Relaxed structures: TeO2 on ZrSe2

In the stack, the two sheets are strained by up to about 3% to share a cell.

The stack (O48Se28Te24Zr14), relaxed in r2SCAN+rVV10:
114
Lattice="7.6045 0 0 1.7506 22.904 0 0 0 24.1899" pbc="T T F"
Se 3.782 2.182 6.993
Se 7.59 2.184 6.999
Se 1.861 5.457 7.002
Se 5.667 5.455 6.998
Se 3.735 8.728 6.996
Se 7.548 8.73 6.998
Se 1.818 12 6.999
Se 5.624 12.001 6.992
Se 3.694 15.272 6.994
Se 7.506 15.273 6.996
Se 1.779 18.546 6.998
Se 5.578 18.544 6.992
Se 3.65 21.816 6.999
Se 7.461 21.818 6.996
Zr 3.801 -0.002 8.566
Zr 7.602 0 8.571
Zr 1.882 3.267 8.569
Zr 5.68 3.266 8.567
Zr 3.761 6.544 8.566
Zr 7.56 6.546 8.567
Zr 1.835 9.819 8.569
Zr 5.636 9.817 8.56
Zr 3.72 13.089 8.561
Zr 7.517 13.093 8.564
Zr 1.793 16.364 8.57
Zr 5.594 16.361 8.563
Zr 3.677 19.63 8.569
Zr 7.474 19.631 8.565
Se 1.896 1.088 10.148
Se 5.695 1.09 10.138
Se 3.777 4.356 10.125
Se 7.578 4.363 10.14
Se 1.859 7.633 10.148
Se 5.656 7.637 10.124
Se 3.737 10.903 10.125
Se 7.532 10.905 10.135
Se 1.814 14.172 10.143
Se 5.613 14.172 10.122
Se 3.692 17.441 10.133
Se 7.487 17.449 10.13
Se 1.772 20.719 10.15
Se 5.577 20.72 10.124
O 7.13 1.603 13.22
O 1.96 3.093 13.212
O 3.61 5.428 13.237
O 6.058 6.889 13.24
O 7.707 9.233 13.221
O 2.54 10.721 13.223
O 4.198 13.054 13.22
O 6.642 14.543 13.224
O 8.302 16.868 13.235
O 3.126 18.364 13.226
O 4.767 20.693 13.247
O 7.223 22.169 13.213
Te 7.763 3.427 13.772
Te 3.818 3.597 13.761
Te 4.252 7.247 13.772
Te 7.916 7.408 13.762
Te 8.343 11.059 13.772
Te 4.402 11.229 13.762
Te 4.835 14.879 13.766
Te 8.501 15.042 13.771
Te 8.927 18.699 13.77
Te 4.986 18.865 13.763
Te 5.421 22.517 13.768
Te 9.084 22.681 13.757
O 4.321 1.351 14.849
O 5.487 16.622 14.847
O 1.974 20.438 14.849
O 1.504 0.295 14.856
O 5.594 4.112 14.859
O 0.813 5.169 14.853
O 2.088 7.93 14.857
O 4.906 8.986 14.851
O 6.178 11.748 14.859
O 1.396 12.804 14.854
O 2.672 15.565 14.862
O 6.762 19.38 14.857
O 6.726 0.047 15.538
O 3.213 3.861 15.543
O 7.313 7.683 15.544
O 3.797 11.498 15.543
O 5.068 14.262 15.546
O 4.383 19.127 15.545
O 5.655 21.897 15.55
O 0.397 2.805 15.553
O 4.483 6.629 15.554
O 0.975 10.44 15.554
O 7.893 15.317 15.55
O 1.556 18.08 15.551
Te 0.896 0.561 16.637
Te 4.554 0.732 16.631
Te 4.989 4.378 16.64
Te 1.045 4.55 16.634
Te 1.479 8.196 16.639
Te 5.138 8.366 16.633
Te 5.574 12.012 16.641
Te 1.628 12.184 16.634
Te 2.064 15.831 16.643
Te 5.722 16.001 16.629
Te 6.157 19.647 16.64
Te 2.21 19.819 16.631
O 2.754 1.066 17.188
O 5.19 2.555 17.182
O 6.847 4.883 17.188
O 1.68 6.373 17.183
O 3.338 8.701 17.188
O 5.774 10.19 17.182
O 7.431 12.518 17.189
O 2.265 14.007 17.184
O 3.922 16.336 17.189
O 6.358 17.824 17.182
O 8.014 20.153 17.188
O 2.847 21.642 17.181
